Relaxed structures: P-3m1 CaMg2Bi2(10-11) on Fddd BaAu2P4(001)

3 cells of CaMg2Bi2(10-11) on 4 of BaAu2P4(001), with [01-1-1] along [3-10]; the film is strained by −1.7% and −4.3% in the plane and +1.8% along its normal. The learned potential PET-MAD placed the film on the substrate, for up to three pairs of terminations. DFT then relaxed up to 6 Å on each side of the interface, with the rest of the substrate held and the rest of the film rigid, and the same atoms of each slab alone.

The interface (40 Au, 20 Ba, 42 Bi, 21 Ca, 42 Mg and 80 P atoms), relaxed in r2SCAN+rVV10:
245
Lattice="-2.1912 10.5146 0 -11.027 0 0 0 0 64.8" pbc="T T F"
Au -9.352 5.246 6.712
Au -3.839 5.246 6.712
Au -13.205 10.503 6.712
Au -7.691 10.503 6.712
P -11.154 2.303 6.916
P -5.641 2.303 6.916
P -9.196 2.925 6.894
P -3.683 2.925 6.894
P -9.493 7.561 6.916
P -3.98 7.561 6.916
P -7.535 8.183 6.894
P -2.022 8.183 6.894
Ba -12.11 5.254 8.506
Ba -6.597 5.254 8.506
Ba -10.449 10.511 8.506
Ba -4.935 10.511 8.506
P -10.789 1.708 10.259
P -5.275 1.708 10.259
P -9.599 3.551 10.26
P -4.085 3.551 10.26
P -9.128 6.966 10.259
P -3.614 6.966 10.259
P -7.938 8.809 10.26
P -2.424 8.809 10.26
Au -7.437 2.629 10.409
Au -1.923 2.629 10.409
Au -11.289 7.886 10.409
Au -5.775 7.886 10.409
Au -8.27 0 12.115
Au -2.757 0 12.115
Au -6.609 5.257 12.115
Au -1.096 5.257 12.115
P -10.436 0.924 12.296
P -4.923 0.924 12.296
P -9.957 4.333 12.296
P -4.443 4.333 12.296
P -8.775 6.181 12.296
P -3.261 6.181 12.296
P -8.296 9.591 12.296
P -2.782 9.591 12.296
Ba -7.44 2.629 14.007
Ba -1.926 2.629 14.007
Ba -11.292 7.886 14.007
Ba -5.779 7.886 14.007
P -9.968 0.285 15.719
P -4.454 0.285 15.719
P -10.425 4.972 15.719
P -4.912 4.972 15.719
P -8.307 5.542 15.719
P -2.793 5.542 15.719
P -8.764 10.23 15.719
P -3.251 10.23 15.719
Au -10.197 2.629 15.899
Au -4.683 2.629 15.899
Au -8.535 7.886 15.899
Au -3.022 7.886 15.899
Au -7.44 2.629 17.581
Au -1.926 2.629 17.581
Au -11.292 7.886 17.581
Au -5.779 7.886 17.581
P -7.211 0.285 17.762
P -1.698 0.285 17.762
P -7.668 4.972 17.762
P -2.155 4.972 17.762
P -11.063 5.542 17.762
P -5.55 5.542 17.762
P -11.521 10.23 17.762
P -6.007 10.23 17.762
Ba -10.197 2.629 19.473
Ba -4.683 2.629 19.473
Ba -8.535 7.886 19.473
Ba -3.022 7.886 19.473
P -7.679 0.924 21.184
P -2.166 0.924 21.184
P -7.2 4.333 21.184
P -1.687 4.333 21.184
P -11.532 6.181 21.184
P -6.018 6.181 21.184
P -11.053 9.591 21.184
P -5.539 9.591 21.184
Au -5.513 0 21.365
Au 0 0 21.365
Au -9.366 5.257 21.365
Au -3.852 5.257 21.365
Au -10.197 2.629 23.046
Au -4.683 2.629 23.046
Au -8.535 7.886 23.046
Au -3.022 7.886 23.046
P -8.031 1.704 23.227
P -2.517 1.704 23.227
P -6.849 3.553 23.227
P -1.335 3.553 23.227
P -11.883 6.962 23.227
P -6.37 6.962 23.227
P -10.701 8.81 23.227
P -5.188 8.81 23.227
Ba -5.513 0 24.938
Ba 0 0 24.938
Ba -9.366 5.257 24.938
Ba -3.852 5.257 24.938
P -8.499 2.344 26.65
P -2.985 2.344 26.65
P -6.381 2.914 26.65
P -0.867 2.914 26.65
P -12.351 7.601 26.65
P -6.838 7.601 26.65
P -10.233 8.171 26.65
P -4.719 8.171 26.65
Au -8.27 0 26.83
Au -2.757 0 26.83
Au -6.609 5.257 26.83
Au -1.096 5.257 26.83
Au -0.004 0.024 28.524
Au -3.817 5.229 28.47
Au -5.531 0.021 28.592
Au -9.296 5.233 28.578
P -4.033 7.523 28.634
P -11.233 2.364 28.711
P -5.891 2.358 28.716
P -9.095 2.886 28.72
P -3.784 2.927 28.677
P -9.568 7.58 28.686
P -7.459 8.198 28.684
P -1.943 8.191 28.683
Ba -12.165 5.55 30.468
Ba -4.783 9.868 30.47
Ba -10.562 10.432 30.511
Ba -6.408 5.549 30.575
P -3.492 2.652 30.924
P -4.861 1.063 31.577
Au -1.227 2.353 31.625
P -8.951 7.478 31.656
Au -6.757 2.402 32.035
P -8.803 3.589 32.187
P -3.597 6.984 32.158
P -2.318 8.768 32.191
Au -11.169 7.836 32.426
P -10.169 1.986 32.703
Au -5.593 7.869 33.001
P -7.868 8.065 33.369
Mg -9.289 5.704 33.545
Mg -4.312 0.168 33.969
Mg -1.32 3.307 34.111
Bi -9.371 9.805 34.744
Bi -11.905 6.006 34.836
Ca -7.119 2.574 35.002
Bi -3.962 2.818 34.967
Ca -12.628 9.133 34.951
Ca -4.139 5.948 35.083
Bi -10.214 1.738 35.524
Bi -7.328 5.579 35.676
Bi -4.663 9.073 35.653
Mg -2.018 1.22 36.42
Mg -7.255 8.293 36.433
Mg -9.945 4.576 36.465
Mg -1.348 6.462 37.745
Mg -4.341 3.044 37.802
Mg -9.5 10.011 37.797
Bi -7.018 2.22 38.542
Bi -12.146 9.216 38.522
Bi -4.017 5.747 38.585
Ca -4.303 8.854 38.922
Ca -7.216 5.354 38.968
Ca -10.182 1.82 39.094
Bi -2.346 1.471 39.289
Bi -10.428 4.976 39.289
Bi -7.483 8.481 39.289
Mg -4.993 0.679 40.074
Mg -2.048 4.184 40.074
Mg -10.129 7.689 40.074
Mg -7.299 2.439 41.5
Mg -4.354 5.944 41.5
Mg -12.435 9.449 41.5
Bi -9.943 1.645 42.283
Bi -6.997 5.15 42.283
Bi -4.052 8.655 42.283
Ca -2.106 1.267 42.622
Ca -10.188 4.771 42.622
Ca -7.243 8.276 42.622
Bi -5.294 0.892 42.968
Bi -2.348 4.397 42.968
Bi -10.43 7.902 42.968
Mg -7.94 0.1 43.753
Mg -4.995 3.605 43.753
Mg -2.05 7.11 43.753
Mg -10.246 1.86 45.178
Mg -7.301 5.365 45.178
Mg -4.355 8.87 45.178
Bi -1.863 1.066 45.961
Bi -9.944 4.571 45.961
Bi -6.999 8.076 45.961
Ca -5.054 0.687 46.3
Ca -2.108 4.192 46.3
Ca -10.19 7.697 46.3
Bi -8.241 0.312 46.646
Bi -5.296 3.817 46.646
Bi -2.35 7.322 46.646
Mg -7.942 3.025 47.431
Mg -4.997 6.53 47.431
Mg -13.078 10.035 47.431
Mg -2.166 1.28 48.857
Mg -10.248 4.785 48.857
Mg -7.303 8.29 48.857
Bi -4.81 0.486 49.64
Bi -1.865 3.991 49.64
Bi -9.946 7.496 49.64
Ca -8.001 0.108 49.979
Ca -5.055 3.612 49.979
Ca -2.11 7.117 49.979
Bi -8.243 3.238 50.325
Bi -5.298 6.742 50.325
Bi -2.352 10.247 50.325
Mg -10.889 2.446 51.11
Mg -7.944 5.951 51.11
Mg -4.999 9.455 51.11
Mg -5.113 0.701 52.535
Mg -2.168 4.206 52.535
Mg -10.25 7.71 52.535
Bi -4.812 3.412 53.318
Bi -1.866 6.917 53.318
Bi -9.948 10.421 53.318
Ca -7.986 3.027 53.72
Ca -5.041 6.532 53.72
Ca -2.095 10.037 53.72
Bi -11.198 2.672 53.995
Bi -8.253 6.177 53.995
Bi -5.308 9.682 53.995
Mg -2.833 1.891 54.855
Mg -10.915 5.396 54.855
Mg -7.969 8.901 54.855
Mg -8.104 0.185 56.202
Mg -5.159 3.69 56.202
Mg -2.213 7.195 56.202
Bi -7.783 2.875 57.091
Bi -4.838 6.379 57.091
Bi -12.92 9.884 57.091
Ca -10.941 2.468 57.212
Ca -7.996 5.973 57.212
Ca -5.051 9.478 57.212
Bi -3.099 2.071 57.804
Bi -11.181 5.575 57.804
Bi -8.236 9.08 57.804
Mg -5.767 1.3 58.181
Mg -2.822 4.805 58.181
Mg -10.904 8.31 58.181

The strained slab of P-3m1 CaMg2Bi2(10-11) alone (42 Bi, 21 Ca and 42 Mg atoms), relaxed in r2SCAN+rVV10:
105
Lattice="-2.1912 10.5146 0 -11.027 0 0 0 0 38.4" pbc="T T F"
Mg -1.355 3.452 7.323
Mg -9.436 6.957 7.323
Mg -6.491 10.462 7.323
Bi -4.029 2.685 7.705
Bi -12.111 6.19 7.705
Bi -9.166 9.695 7.705
Ca -7.201 2.275 8.331
Ca -4.256 5.78 8.331
Ca -12.338 9.285 8.331
Bi -10.356 1.87 8.384
Bi -7.411 5.375 8.384
Bi -4.465 8.88 8.384
Mg -1.949 1.053 9.305
Mg -10.031 4.558 9.305
Mg -7.085 8.063 9.305
Mg -4.279 2.849 10.668
Mg -1.334 6.353 10.668
Mg -9.416 9.858 10.668
Bi -6.936 2.066 11.512
Bi -3.991 5.571 11.512
Bi -12.073 9.075 11.512
Ca -10.148 1.707 11.79
Ca -7.203 5.212 11.79
Ca -4.258 8.717 11.79
Bi -2.296 1.328 12.186
Bi -10.378 4.833 12.186
Bi -7.432 8.338 12.186
Mg -4.942 0.536 12.971
Mg -1.997 4.041 12.971
Mg -10.079 7.546 12.971
Mg -7.248 2.296 14.397
Mg -4.303 5.801 14.397
Mg -12.385 9.306 14.397
Bi -9.892 1.502 15.18
Bi -6.947 5.007 15.18
Bi -4.001 8.512 15.18
Ca -2.056 1.123 15.519
Ca -10.138 4.628 15.519
Ca -7.192 8.133 15.519
Bi -5.243 0.748 15.865
Bi -2.298 4.253 15.865
Bi -10.38 7.758 15.865
Mg -4.944 3.461 16.649
Mg -1.999 6.966 16.649
Mg -10.081 10.471 16.649
Mg -10.195 1.716 18.075
Mg -7.25 5.221 18.075
Mg -4.305 8.726 18.075
Bi -1.812 0.922 18.858
Bi -9.894 4.427 18.858
Bi -6.949 7.932 18.858
Ca -5.003 0.544 19.197
Ca -2.058 4.048 19.197
Ca -10.139 7.553 19.197
Bi -8.19 0.169 19.543
Bi -5.245 3.674 19.543
Bi -2.3 7.179 19.543
Mg -7.891 2.882 20.328
Mg -4.946 6.387 20.328
Mg -13.028 9.892 20.328
Mg -2.115 1.137 21.754
Mg -10.197 4.642 21.754
Mg -7.252 8.147 21.754
Bi -4.759 0.343 22.537
Bi -1.814 3.848 22.537
Bi -9.896 7.353 22.537
Ca -5.005 3.469 22.876
Ca -2.06 6.974 22.876
Ca -10.141 10.479 22.876
Bi -8.192 3.094 23.222
Bi -5.247 6.599 23.222
Bi -2.302 10.104 23.222
Mg -10.838 2.302 24.006
Mg -7.893 5.807 24.006
Mg -4.948 9.312 24.006
Mg -5.063 0.557 25.432
Mg -2.117 4.062 25.432
Mg -10.199 7.567 25.432
Bi -4.761 3.268 26.215
Bi -1.816 6.773 26.215
Bi -9.898 10.278 26.215
Ca -7.935 2.883 26.617
Ca -4.99 6.388 26.617
Ca -13.072 9.893 26.617
Bi -11.148 2.529 26.892
Bi -8.203 6.034 26.892
Bi -5.257 9.539 26.892
Mg -2.782 1.748 27.753
Mg -10.864 5.253 27.753
Mg -7.919 8.758 27.753
Mg -8.053 0.042 29.099
Mg -5.108 3.547 29.099
Mg -2.163 7.052 29.099
Bi -7.732 2.731 29.988
Bi -4.787 6.236 29.988
Bi -12.869 9.741 29.988
Ca -10.891 2.324 30.108
Ca -7.945 5.829 30.108
Ca -5 9.334 30.108
Bi -3.049 1.927 30.701
Bi -11.131 5.432 30.701
Bi -8.185 8.937 30.701
Mg -5.717 1.157 31.078
Mg -2.771 4.662 31.078
Mg -10.853 8.167 31.078
